Relaxed structures from a DFT study of an O vacancy holding one H in amorphous In-Si oxide (In:Si = 5:1)

They can include metastable forms and reference structures, such as a clean host or a free molecule. Learned potentials proposed many of the starting structures, and made any amorphous part.

A periodic cell (HIn50O94Si10, charge +1), relaxed in r2SCAN:
155
Lattice="12.5959 0 0 0 12.5959 0 0 0 12.5959" pbc="T T T"
In 7.535 2.924 0.11
O 1.101 6.706 0.11
O 8.07 7.295 0.108
In 6.362 5.992 0.152
In 7.928 9.539 0.246
In 9.393 0.3 0.293
O 2.627 9.141 0.256
Si 12.537 1.484 0.552
O 4.526 7.027 0.566
O 9.984 9.168 0.619
O 2.658 4.118 0.728
O 9.2 4.102 0.756
O 0.02 10.024 0.862
O 11.023 1.293 1.046
In 10.12 6.972 0.966
In 4.572 9.301 1.024
O 6.204 4.09 1.349
O 4.752 11.497 1.285
O 11.756 4.812 1.392
In 1.144 8.3 1.602
O 8.115 1.604 1.707
In 4.329 3.283 1.748
In 1.16 5.106 1.77
O 2.181 11.927 1.78
O 0.832 1.875 1.874
O 3.966 1.365 2.227
O 9.677 11.658 2.21
Si 3.709 12.397 2.154
O 11.756 7.759 2.255
O 7.293 9.456 2.328
In 11.03 9.92 2.381
O 6.417 6.429 2.51
In 10.191 4.166 2.626
O 2.177 6.692 2.734
O 9.427 6.279 2.777
In 4.326 6.639 2.765
O 4.289 8.764 2.961
Si 7.798 1.984 3.237
Si 0.43 2.339 3.364
In 7.825 7.728 3.391
In 8.022 11.144 3.373
O 4.394 4.605 3.474
O 1.386 9.286 3.48
O 12.006 11.42 3.547
O 6.249 2.271 3.609
O 11.409 2.29 3.576
O 1.011 3.82 3.713
In 1.425 11.309 3.695
O 3.631 11.884 3.744
In 10.582 0.286 3.791
O 8.517 3.431 3.761
In 6.646 4.681 3.824
O 9.738 8.853 3.859
O 6.206 11.807 3.928
In 11.008 6.97 4.083
O 8.503 0.871 4.163
In 4.948 10.205 4.256
O 1.15 1.2 4.353
O 10.944 4.803 4.591
In 2.143 7.833 4.696
In 5.252 0.808 4.819
O 7.588 6.361 4.943
O 0.369 6.752 5.042
O 4.002 6.879 5.07
O 9.163 11.285 5.147
O 6.429 9.254 5.33
Si 2.131 0.999 5.648
O 3.555 1.738 5.625
In 0.269 4.7 5.611
In 9.985 3.217 5.741
In 4.049 4.827 5.682
O 3.394 9.623 5.708
O 10.588 0.973 5.812
O 5.943 4.119 5.791
O 2.051 11.933 5.803
In 9.986 9.576 5.886
H 2.344 4.414 6.125
O 10.607 7.5 6.131
O 12.099 9.906 6.185
In 8.534 0.253 6.45
O 6.456 0.994 6.526
In 8.705 6.73 6.599
O 4.565 11.773 6.565
Si 3.171 10.977 6.653
O 11.883 3.226 6.79
Si 6.912 9.527 6.851
O 1.435 1.574 6.983
O 9.413 4.846 7.034
In 12.545 7.631 7.036
In 4.191 7.91 6.973
O 8.294 8.694 6.986
O 8.696 2.351 7.135
O 2.112 7.602 7.107
In 11.96 1.081 7.3
In 6.624 2.939 7.388
O 7.293 11.016 7.376
O 0.221 5.63 7.694
O 4.248 5.979 7.825
Si 11.907 10.344 7.753
O 5.778 8.884 7.874
O 10.312 10.161 8.006
O 2.728 10.637 8.116
O 12.392 11.826 8.19
In 2.944 2.312 8.264
In 5.835 12.384 8.251
O 9.213 0.041 8.475
O 0.081 9.129 8.512
O 4.763 3.379 8.579
O 7.306 4.571 8.618
Si 8.899 4.883 8.59
In 2.228 5.871 8.647
In 12.097 3.863 8.829
O 9.072 6.48 8.851
O 1.712 3.76 9.035
O 4.13 0.768 9.217
O 6.915 1.624 9.175
O 11.487 1.761 9.237
In 9.103 1.856 9.424
O 9.865 3.947 9.505
In 5.44 5.403 9.549
In 1.939 9.362 9.491
In 8.973 10.9 9.476
O 1.648 0.834 9.758
O 1.433 7.322 10.012
O 6.09 11.251 9.966
O 3.789 8.562 10.139
In 5.848 9.085 10.115
In 12.368 0.025 10.251
In 5.445 2.452 10.445
Si 3.058 0.685 10.508
O 3.359 5.381 10.546
O 6.383 7.006 10.525
O 8.128 9.327 10.483
O 10.928 8.297 10.604
O 12.512 4.748 10.683
In 8.902 7.379 10.678
O 0.713 10.578 10.753
In 12.29 6.784 11.035
O 10.5 11.682 11.008
O 3.349 2.195 11.152
In 1.924 3.796 11.3
O 6.269 4.28 11.268
O 9.166 2.014 11.519
O 3.405 12.056 11.483
In 3.012 7.196 11.628
O 10.375 6.035 11.733
In 11.416 9.928 11.718
In 5.827 11.959 11.982
O 6.038 1.444 12.141
O 0.062 2.734 12.108
In 10.846 3.934 12.056
O 5.909 9.689 12.177
O 0.452 0.207 12.3
In 1.741 11.095 12.528
O 7.863 11.607 12.504

A periodic cell (HIn50O94Si10, charge +1), relaxed in HSE06:
155
Lattice="12.5959 0 0 0 12.5959 0 0 0 12.5959" pbc="T T T"
In 6.322 6.004 0.001
O 8.064 7.288 0.049
In 7.539 2.93 0.078
O 1.137 6.71 0.113
In 9.354 0.332 0.329
O 2.599 9.145 0.279
In 7.907 9.523 0.263
Si 12.557 1.516 0.516
O 4.534 7.029 0.57
O 9.973 9.193 0.619
O 9.293 4.033 0.718
O 2.709 4.105 0.753
O 11.011 1.402 0.885
O 0.012 10.023 0.874
In 10.079 7.052 1.029
In 4.539 9.315 0.994
O 6.207 4.15 1.224
O 4.748 11.491 1.264
O 11.829 4.782 1.485
In 1.137 8.287 1.616
O 8.092 1.63 1.706
In 4.404 3.268 1.742
In 1.231 5.07 1.809
O 2.184 11.91 1.785
O 0.812 1.848 1.876
Si 3.713 12.395 2.135
O 3.959 1.36 2.161
O 9.709 11.701 2.232
O 11.745 7.793 2.284
O 7.368 9.453 2.357
In 11.03 9.936 2.396
In 10.184 4.158 2.635
O 6.44 6.428 2.622
In 4.359 6.642 2.745
O 2.199 6.682 2.736
O 9.435 6.273 2.797
O 4.355 8.76 2.926
Si 7.781 2.007 3.235
Si 0.405 2.309 3.362
O 4.419 4.6 3.438
In 8.037 11.177 3.353
In 7.805 7.756 3.488
O 1.439 9.265 3.483
O 11.387 2.244 3.553
O 6.227 2.263 3.59
O 12.02 11.411 3.552
O 8.475 3.465 3.736
O 0.991 3.781 3.74
In 1.438 11.285 3.689
O 3.658 11.88 3.721
In 10.586 0.255 3.881
In 6.685 4.743 3.91
O 9.753 8.849 3.886
O 6.225 11.784 3.943
In 10.991 6.965 4.101
O 8.504 0.907 4.165
In 4.966 10.19 4.233
O 1.118 1.175 4.354
O 10.912 4.765 4.614
In 2.129 7.786 4.697
In 5.26 0.787 4.807
O 7.677 6.369 5.021
O 0.339 6.711 5.016
O 4.002 6.844 5.048
O 9.182 11.316 5.137
O 6.435 9.21 5.316
O 3.552 1.74 5.514
Si 2.149 0.99 5.611
In 0.242 4.684 5.61
In 3.997 4.773 5.579
O 3.454 9.635 5.696
In 9.982 3.232 5.802
O 5.899 4.134 5.794
O 2.066 11.924 5.773
O 10.585 0.998 5.86
In 9.984 9.595 5.891
H 2.342 4.39 6.125
O 10.629 7.517 6.154
O 12.079 9.938 6.164
In 8.51 0.269 6.449
O 6.451 0.997 6.506
Si 3.187 10.976 6.637
O 4.547 11.819 6.585
In 8.756 6.75 6.687
O 11.892 3.231 6.821
Si 6.897 9.508 6.841
In 4.187 7.883 6.928
O 1.474 1.567 6.96
O 2.099 7.601 6.978
In 12.563 7.621 7.027
O 8.3 8.712 6.991
O 8.66 2.371 7.128
O 9.462 4.869 7.108
In 11.999 1.094 7.306
O 7.24 11.009 7.326
In 6.58 2.932 7.373
O 0.237 5.625 7.69
Si 11.919 10.349 7.733
O 4.184 6.003 7.857
O 5.769 8.846 7.858
O 10.33 10.157 8.009
O 2.716 10.606 8.079
O 12.387 11.832 8.18
In 2.902 2.296 8.32
In 5.833 12.374 8.253
O 9.136 0.025 8.473
O 0.115 9.138 8.466
O 4.718 3.361 8.57
O 7.266 4.587 8.554
Si 8.861 4.861 8.631
In 2.206 5.845 8.65
In 12.07 3.857 8.858
O 9.018 6.454 8.94
O 6.865 1.615 9.13
O 1.677 3.753 9.073
O 4.119 0.743 9.218
O 11.485 1.751 9.232
In 9.046 1.831 9.426
O 9.794 3.902 9.543
In 5.398 5.375 9.507
In 1.936 9.397 9.504
In 9.022 10.886 9.487
O 1.648 0.817 9.743
O 1.454 7.333 9.975
O 6.075 11.239 9.973
In 5.827 9.084 10.121
In 12.365 0.019 10.24
O 3.757 8.643 10.209
In 5.437 2.426 10.432
Si 3.053 0.663 10.504
O 8.144 9.316 10.47
O 3.319 5.376 10.568
O 6.19 6.991 10.556
O 11.008 8.334 10.59
O 12.458 4.786 10.675
In 9.053 7.442 10.711
O 0.709 10.583 10.764
O 10.515 11.655 10.97
O 3.345 2.18 11.121
In 12.353 6.822 11.057
O 6.268 4.256 11.174
In 1.982 3.8 11.326
O 8.948 1.854 11.484
O 3.372 12.043 11.486
In 3.032 7.208 11.62
In 11.425 9.953 11.741
O 10.468 6.134 11.844
In 5.859 11.963 11.986
O 5.993 1.439 12.142
O 0.182 2.792 12.118
In 11.01 4.056 12.169
O 5.915 9.678 12.184
O 0.45 0.224 12.277
In 1.729 11.102 12.536
O 7.86 11.585 12.578

A periodic cell (In50O95Si10), relaxed in r2SCAN:
155
Lattice="12.5959 0 0 0 12.5959 0 0 0 12.5959" pbc="T T T"
In 7.538 2.933 0.102
O 1.113 6.696 0.102
O 8.068 7.312 0.135
In 6.368 6.002 0.172
O 2.618 9.144 0.227
In 7.924 9.56 0.248
In 9.375 0.312 0.315
Si 12.52 1.466 0.565
O 4.519 7.024 0.553
O 9.981 9.171 0.637
O 2.691 4.102 0.74
O 9.228 4.081 0.774
O 0.033 10.01 0.881
O 10.985 1.378 1.026
In 10.119 6.976 0.996
In 4.558 9.299 0.978
O 4.732 11.511 1.245
O 6.234 4.097 1.381
O 11.788 4.782 1.424
In 1.153 8.287 1.592
O 8.089 1.598 1.709
O 2.181 11.921 1.748
In 4.36 3.282 1.785
In 1.191 5.08 1.792
O 0.825 1.827 1.887
Si 3.702 12.397 2.141
O 3.953 1.365 2.243
O 9.691 11.672 2.215
O 11.764 7.737 2.276
O 7.306 9.476 2.331
In 11.04 9.907 2.393
O 6.428 6.461 2.502
In 10.219 4.127 2.654
O 2.181 6.685 2.743
O 9.439 6.25 2.803
In 4.331 6.66 2.774
O 4.302 8.781 2.919
Si 7.783 1.985 3.239
Si 0.443 2.308 3.377
In 7.847 7.747 3.392
In 8.018 11.173 3.365
O 4.422 4.631 3.491
O 1.388 9.261 3.482
O 6.231 2.263 3.605
O 11.421 2.254 3.592
O 12.008 11.405 3.559
O 1.044 3.778 3.719
In 1.428 11.288 3.667
O 3.615 11.862 3.722
In 10.581 0.264 3.842
O 8.507 3.429 3.751
In 6.676 4.702 3.802
O 9.752 8.84 3.856
O 6.188 11.822 3.896
In 11.037 6.907 4.108
O 8.49 0.872 4.168
In 4.951 10.201 4.232
O 1.152 1.152 4.354
O 11 4.749 4.613
In 2.113 7.808 4.726
In 5.238 0.807 4.821
O 7.582 6.391 4.944
O 0.372 6.686 5.083
O 4.018 6.93 5.065
O 9.173 11.294 5.138
O 6.452 9.289 5.308
Si 2.101 0.944 5.67
O 3.529 1.684 5.657
In 0.416 4.626 5.712
In 4.15 4.92 5.726
O 3.401 9.61 5.678
O 10.582 0.969 5.846
In 10.027 3.229 5.787
O 6.016 4.129 5.777
O 2.039 11.878 5.798
In 9.988 9.573 5.874
O 10.594 7.498 6.127
O 12.087 9.908 6.188
In 8.52 0.257 6.463
O 6.442 1.022 6.522
O 4.571 11.748 6.532
O 2.392 4.316 6.583
In 8.686 6.748 6.611
Si 3.178 10.952 6.636
Si 6.911 9.568 6.836
O 11.89 3.206 6.855
O 1.404 1.486 7.007
O 9.404 4.865 7.039
In 4.16 7.973 7.003
O 8.284 8.72 6.984
O 2.088 7.587 7.069
In 12.514 7.584 7.072
O 8.704 2.356 7.153
O 7.28 11.062 7.347
In 11.949 1.07 7.353
In 6.648 2.966 7.398
O 0.131 5.638 7.804
O 4.33 6.077 7.843
Si 11.895 10.327 7.759
O 5.778 8.941 7.864
In 2.965 2.582 7.982
O 10.3 10.142 8.009
O 2.772 10.554 8.096
O 12.367 11.802 8.217
In 5.78 12.426 8.238
O 9.198 0.042 8.486
In 2.237 5.765 8.538
O 0.075 9.112 8.51
O 4.809 3.469 8.571
O 7.324 4.599 8.636
Si 8.914 4.906 8.602
In 12.082 3.84 8.898
O 9.094 6.504 8.86
O 4.011 0.867 9.04
O 6.88 1.64 9.178
O 1.664 3.695 9.161
O 11.423 1.742 9.28
In 9.084 1.863 9.433
O 9.857 3.957 9.518
In 1.931 9.326 9.494
In 8.983 10.903 9.485
In 5.465 5.446 9.556
O 1.542 0.806 9.82
O 6.069 11.283 9.941
O 1.457 7.268 9.97
O 3.799 8.564 10.143
In 5.852 9.109 10.101
In 12.315 0.006 10.286
Si 3.02 0.717 10.382
In 5.403 2.493 10.437
O 3.392 5.355 10.516
O 6.426 7.04 10.526
O 8.129 9.342 10.494
O 10.931 8.3 10.607
In 8.898 7.385 10.699
O 12.468 4.734 10.755
O 0.708 10.538 10.758
In 12.3 6.78 11.007
O 10.476 11.649 11.027
O 3.364 2.171 11.126
In 1.945 3.753 11.311
O 6.28 4.305 11.293
O 3.421 12.076 11.359
O 9.116 1.984 11.519
In 3.011 7.156 11.59
In 11.427 9.912 11.746
O 10.374 6.057 11.767
In 5.8 11.994 11.954
O 6.02 1.477 12.131
O 0.112 2.7 12.12
In 10.897 3.951 12.112
O 5.911 9.709 12.158
O 0.352 0.132 12.359
In 1.775 11.116 12.477
O 7.835 11.627 12.521

A periodic cell (In50O95Si10), relaxed in HSE06:
155
Lattice="12.5959 0 0 0 12.5959 0 0 0 12.5959" pbc="T T T"
In 7.535 2.94 0.078
In 6.336 6.019 0.051
O 1.144 6.711 0.104
O 8.073 7.303 0.083
In 9.34 0.339 0.347
O 2.599 9.16 0.259
In 7.912 9.547 0.262
Si 12.539 1.486 0.536
O 4.522 7.027 0.563
O 9.976 9.189 0.635
O 9.3 4.024 0.749
O 2.721 4.096 0.755
O 10.988 1.421 0.914
O 0.023 10.014 0.893
In 10.1 7.042 1.047
In 4.535 9.312 0.962
O 4.724 11.511 1.222
O 6.225 4.144 1.282
O 11.842 4.77 1.504
In 1.147 8.286 1.601
O 8.067 1.616 1.705
In 4.408 3.278 1.776
In 1.244 5.054 1.825
O 2.182 11.913 1.751
O 0.812 1.807 1.884
Si 3.703 12.403 2.122
O 3.943 1.368 2.175
O 9.707 11.701 2.24
O 11.76 7.769 2.305
O 7.374 9.47 2.355
In 11.036 9.923 2.405
O 6.447 6.459 2.576
In 10.21 4.127 2.666
O 2.199 6.68 2.741
O 9.454 6.253 2.817
In 4.358 6.663 2.756
O 4.364 8.777 2.898
Si 7.766 2.001 3.235
Si 0.427 2.287 3.369
In 8.03 11.192 3.36
O 4.442 4.631 3.467
In 7.836 7.762 3.457
O 1.436 9.252 3.481
O 6.209 2.243 3.591
O 11.409 2.22 3.568
O 12.016 11.402 3.562
O 8.459 3.46 3.714
O 1.028 3.751 3.732
In 1.435 11.275 3.653
O 3.638 11.87 3.701
In 10.584 0.249 3.899
In 6.698 4.75 3.86
O 9.762 8.84 3.878
O 6.204 11.799 3.911
In 11.029 6.904 4.124
O 8.496 0.905 4.166
In 4.958 10.194 4.223
O 1.141 1.137 4.347
O 10.972 4.72 4.633
In 2.102 7.774 4.717
In 5.25 0.785 4.822
O 7.651 6.395 4.997
O 0.355 6.653 5.067
O 4.008 6.896 5.051
O 9.173 11.315 5.143
O 6.431 9.252 5.318
Si 2.116 0.932 5.642
O 3.534 1.673 5.606
In 0.41 4.611 5.717
In 4.102 4.874 5.663
O 3.436 9.609 5.668
In 10.031 3.244 5.843
O 5.981 4.137 5.779
O 2.054 11.867 5.769
O 10.581 0.989 5.878
In 9.982 9.588 5.878
O 10.614 7.512 6.143
O 12.062 9.944 6.169
In 8.504 0.27 6.467
O 6.442 1.015 6.515
O 4.562 11.761 6.544
O 2.379 4.291 6.566
Si 3.186 10.943 6.621
In 8.727 6.762 6.67
Si 6.892 9.547 6.841
O 11.899 3.212 6.88
O 1.421 1.473 6.982
O 2.081 7.583 6.991
In 4.163 7.944 6.959
O 8.285 8.727 6.98
O 8.678 2.372 7.145
O 9.436 4.887 7.099
In 12.531 7.573 7.067
O 7.24 11.046 7.331
In 11.974 1.078 7.356
In 6.617 2.959 7.386
Si 11.898 10.331 7.741
O 0.14 5.637 7.804
O 4.269 6.085 7.866
O 5.77 8.894 7.867
In 2.935 2.57 8.005
O 10.31 10.13 8.015
O 2.758 10.534 8.068
O 12.353 11.806 8.21
In 5.777 12.412 8.244
O 9.135 0.028 8.488
In 2.22 5.757 8.538
O 0.101 9.12 8.467
O 4.778 3.452 8.561
O 7.286 4.614 8.586
Si 8.877 4.893 8.638
In 12.064 3.838 8.917
O 9.043 6.486 8.937
O 3.998 0.851 9.028
O 6.847 1.633 9.144
O 1.649 3.703 9.168
O 11.414 1.736 9.271
In 9.049 1.842 9.438
O 9.8 3.925 9.545
In 5.426 5.42 9.53
In 1.929 9.353 9.5
In 9.023 10.887 9.492
O 1.536 0.811 9.791
O 1.476 7.28 9.943
O 6.038 11.268 9.954
In 5.829 9.101 10.118
O 3.766 8.634 10.215
In 12.319 0.002 10.272
Si 3.008 0.709 10.367
In 5.402 2.47 10.424
O 3.359 5.352 10.54
O 8.141 9.327 10.481
O 6.248 7.02 10.576
O 11.008 8.324 10.604
O 12.44 4.761 10.74
In 9.04 7.441 10.731
O 0.711 10.54 10.767
In 12.36 6.804 11.029
O 10.499 11.624 10.988
O 3.363 2.165 11.093
O 6.284 4.278 11.22
In 1.995 3.758 11.317
O 3.386 12.077 11.349
O 8.956 1.866 11.495
In 3.029 7.168 11.587
In 11.443 9.935 11.763
O 10.462 6.132 11.857
In 5.83 11.995 11.957
O 5.994 1.468 12.123
O 0.187 2.751 12.136
In 11.016 4.043 12.202
O 5.921 9.698 12.174
O 0.373 0.157 12.328
In 1.776 11.127 12.478
O 7.842 11.605 12.563

A periodic cell (HIn50O94Si10, charge -1), relaxed in r2SCAN:
155
Lattice="12.5959 0 0 0 12.5959 0 0 0 12.5959" pbc="T T T"
O 1.128 6.724 0.119
O 8.076 7.262 0.111
In 7.51 2.901 0.167
In 7.928 9.546 0.218
In 9.288 0.243 0.338
O 2.706 9.17 0.306
In 6.426 5.911 0.376
Si 12.322 1.267 0.52
O 4.58 7.005 0.62
O 9.99 9.143 0.563
O 2.706 4.079 0.732
O 9.141 4.132 0.763
In 10.209 6.945 0.897
O 0.05 10.009 0.858
In 4.686 9.245 1.081
O 4.656 11.462 1.176
O 11.018 0.745 1.316
O 11.706 4.848 1.334
O 6.204 4.008 1.476
In 1.143 5.122 1.638
In 1.148 8.294 1.594
O 0.714 1.916 1.658
O 2.117 11.988 1.704
O 8.159 1.611 1.763
In 4.31 3.241 1.877
Si 3.664 12.345 2.12
O 4.002 1.292 2.243
O 11.738 7.773 2.273
O 7.212 9.388 2.271
In 10.98 9.908 2.331
O 9.493 11.51 2.271
In 10.173 4.184 2.612
O 6.398 6.377 2.577
O 9.436 6.299 2.723
O 2.136 6.639 2.776
In 4.28 6.581 2.862
O 4.33 8.696 3.005
Si 0.384 2.308 3.184
Si 7.817 1.989 3.29
In 7.841 7.702 3.349
O 11.372 2.322 3.458
O 1.019 3.767 3.488
O 1.409 9.232 3.481
In 7.95 10.966 3.523
O 11.932 11.367 3.535
O 4.405 4.556 3.577
In 1.355 11.258 3.601
O 3.539 11.707 3.645
In 10.534 0.285 3.677
O 6.271 2.279 3.655
O 8.543 3.435 3.796
O 6.13 11.8 3.803
In 6.663 4.668 3.912
O 9.674 8.874 3.868
In 10.955 6.999 4.103
O 8.498 0.872 4.221
O 1.065 1.143 4.175
In 4.889 10.188 4.284
O 10.954 4.804 4.548
In 2.062 7.753 4.741
In 5.301 0.78 4.817
O 7.653 6.405 4.948
O 0.245 6.801 5.131
O 3.933 6.788 5.129
O 3.502 1.645 5.221
O 6.566 9.401 5.23
O 9.154 11.295 5.215
In 0.313 4.617 5.375
Si 2.086 0.981 5.469
O 10.648 1.038 5.749
O 3.353 9.593 5.733
O 1.999 11.92 5.718
In 10.033 3.235 5.783
O 6.13 4.232 5.892
In 4.073 4.657 5.852
In 9.991 9.584 5.911
H 1.89 4.8 6.088
O 12.09 9.95 6.147
O 10.543 7.519 6.16
O 4.548 11.781 6.444
In 8.57 0.29 6.483
O 6.453 1.073 6.543
Si 3.134 11.01 6.594
In 8.654 6.752 6.673
O 1.476 1.642 6.798
O 11.918 3.361 6.838
Si 6.915 9.618 6.81
O 9.466 4.864 7.046
In 4.155 7.893 6.968
O 8.258 8.743 7.037
In 12.062 1.146 7.232
O 8.761 2.354 7.199
O 2.047 7.536 7.152
In 12.442 7.545 7.153
O 7.256 11.109 7.335
In 6.722 3.008 7.475
Si 11.948 10.376 7.715
In 3.225 2.748 7.806
O 5.715 9.003 7.753
O 4.31 6.085 7.946
O 10.361 10.146 8.014
O 2.725 10.736 8.081
O 12.393 11.867 8.157
In 5.774 12.459 8.217
O 9.237 0.037 8.494
O 12.52 5.949 8.512
O 0.141 9.172 8.469
Si 9.064 4.908 8.635
In 2.28 5.987 8.725
O 5.007 3.583 8.802
O 7.493 4.571 8.759
O 9.232 6.516 8.839
In 12.242 3.821 8.934
O 4.02 0.97 8.954
O 1.842 3.882 8.954
O 11.464 1.77 9.147
O 6.938 1.609 9.209
In 9.146 1.854 9.453
In 1.996 9.421 9.458
In 9.093 10.907 9.507
O 10.007 3.973 9.582
In 5.579 5.492 9.616
O 1.53 0.963 9.748
O 5.969 11.297 9.91
In 5.874 9.156 10.035
O 1.53 7.441 10.127
O 3.84 8.625 10.123
In 12.333 0.087 10.241
Si 3.013 0.814 10.286
O 6.59 7.157 10.278
In 5.506 2.501 10.507
O 8.153 9.4 10.491
O 3.479 5.505 10.605
In 8.836 7.405 10.646
O 10.928 8.287 10.571
In 12.27 6.674 10.693
O 0.763 10.566 10.725
O 0.14 4.575 10.932
O 10.54 11.642 11.006
O 3.401 2.231 11.084
In 2.186 3.917 11.232
O 3.405 12.155 11.254
O 6.349 4.377 11.406
O 9.05 1.93 11.558
O 10.402 6.022 11.63
In 3.044 7.299 11.687
In 11.508 9.882 11.686
In 5.731 11.962 11.919
O 11.941 2.308 11.964
In 10.763 3.965 12.02
O 5.905 9.67 12.134
O 6.003 1.446 12.189
O 0.435 0.101 12.267
In 1.843 11.115 12.44
O 7.783 11.601 12.434

A periodic cell (HIn50O94Si10, charge -1), relaxed in HSE06:
155
Lattice="12.5959 0 0 0 12.5959 0 0 0 12.5959" pbc="T T T"
O 1.158 6.725 0.144
O 8.07 7.252 0.092
In 7.518 2.905 0.156
In 7.92 9.546 0.228
O 2.682 9.177 0.312
In 9.245 0.264 0.386
In 6.412 5.908 0.378
Si 12.3 1.259 0.511
O 4.579 7.001 0.619
O 9.979 9.159 0.571
O 2.713 4.067 0.737
O 9.188 4.079 0.765
In 10.197 6.997 0.897
O 0.036 9.999 0.856
In 4.649 9.25 1.049
O 4.653 11.46 1.159
O 11.005 0.722 1.3
O 6.195 4.003 1.44
O 11.749 4.823 1.383
In 1.138 8.295 1.597
O 0.695 1.901 1.65
In 1.177 5.122 1.65
O 2.117 11.968 1.697
O 8.124 1.61 1.767
In 4.323 3.233 1.877
Si 3.661 12.342 2.103
O 3.988 1.289 2.186
O 11.732 7.789 2.275
O 7.277 9.379 2.295
In 10.974 9.922 2.333
O 9.498 11.52 2.316
In 10.175 4.189 2.622
O 6.415 6.359 2.586
O 9.456 6.307 2.711
O 2.156 6.631 2.782
In 4.298 6.587 2.859
O 4.391 8.692 2.975
Si 0.38 2.289 3.178
Si 7.81 1.997 3.296
In 7.855 7.693 3.355
O 11.373 2.298 3.458
O 1.014 3.745 3.497
O 1.45 9.215 3.479
In 7.95 10.969 3.539
O 11.947 11.369 3.522
O 4.426 4.558 3.564
In 1.366 11.238 3.591
O 3.545 11.695 3.621
In 10.543 0.277 3.715
O 6.265 2.264 3.669
O 8.519 3.454 3.769
O 6.133 11.792 3.82
In 6.679 4.68 3.935
O 9.696 8.866 3.884
In 10.954 7.006 4.101
O 8.519 0.902 4.231
O 1.072 1.13 4.163
In 4.89 10.181 4.267
O 10.941 4.788 4.558
In 2.052 7.714 4.736
In 5.325 0.766 4.847
O 7.683 6.412 4.954
O 0.229 6.789 5.117
O 3.926 6.771 5.121
O 3.516 1.622 5.176
O 6.543 9.4 5.245
O 9.136 11.302 5.235
Si 2.104 0.968 5.446
In 0.303 4.602 5.361
O 3.384 9.595 5.726
O 2.015 11.909 5.701
O 10.659 1.042 5.775
In 10.048 3.234 5.82
In 4.071 4.614 5.813
O 6.13 4.229 5.892
In 9.985 9.589 5.912
H 1.844 4.841 6.111
O 12.072 9.969 6.128
O 10.553 7.526 6.163
In 8.572 0.296 6.501
O 4.542 11.8 6.471
O 6.465 1.07 6.561
Si 3.146 11.005 6.589
In 8.675 6.762 6.682
O 1.495 1.634 6.773
O 11.931 3.365 6.846
Si 6.897 9.613 6.819
In 4.156 7.88 6.939
O 8.25 8.742 7.027
O 9.459 4.874 7.052
O 2.041 7.514 7.117
In 12.448 7.53 7.144
In 12.094 1.15 7.231
O 8.757 2.359 7.201
O 7.229 11.099 7.35
In 6.722 3.012 7.479
Si 11.954 10.375 7.695
In 3.22 2.776 7.806
O 5.704 8.98 7.757
O 4.297 6.12 7.977
O 10.37 10.144 8.003
O 2.713 10.7 8.06
O 12.39 11.864 8.145
In 5.776 12.465 8.237
O 0.149 9.166 8.435
O 9.19 0.035 8.514
O 12.498 5.951 8.516
Si 9.056 4.903 8.638
O 7.483 4.582 8.746
In 2.284 5.993 8.72
O 5.005 3.599 8.8
O 4.01 0.99 8.944
In 12.236 3.818 8.943
O 1.836 3.901 8.946
O 9.227 6.506 8.861
O 11.472 1.766 9.134
O 6.922 1.629 9.203
In 9.137 1.848 9.469
In 1.99 9.421 9.46
In 9.135 10.891 9.505
O 9.994 3.959 9.572
In 5.58 5.508 9.61
O 1.523 0.964 9.739
O 5.922 11.302 9.93
In 5.85 9.167 10.045
O 1.521 7.434 10.116
In 12.336 0.078 10.224
O 6.582 7.181 10.249
O 3.817 8.656 10.18
Si 3.006 0.832 10.277
In 5.502 2.52 10.499
O 8.154 9.42 10.495
O 3.471 5.519 10.613
In 12.252 6.682 10.645
In 8.813 7.425 10.639
O 10.918 8.29 10.583
O 0.77 10.55 10.729
O 0.155 4.585 10.929
O 10.574 11.61 10.959
O 3.392 2.256 11.058
In 2.2 3.941 11.235
O 3.384 12.184 11.255
O 6.351 4.399 11.394
O 8.981 1.861 11.554
O 10.438 6.043 11.669
In 3.026 7.3 11.692
In 11.514 9.881 11.687
In 5.745 11.978 11.928
O 11.913 2.311 11.97
In 10.854 4.024 12.093
O 5.914 9.66 12.147
O 0.418 0.103 12.25
O 5.998 1.459 12.165
In 1.837 11.13 12.428
O 7.774 11.594 12.483
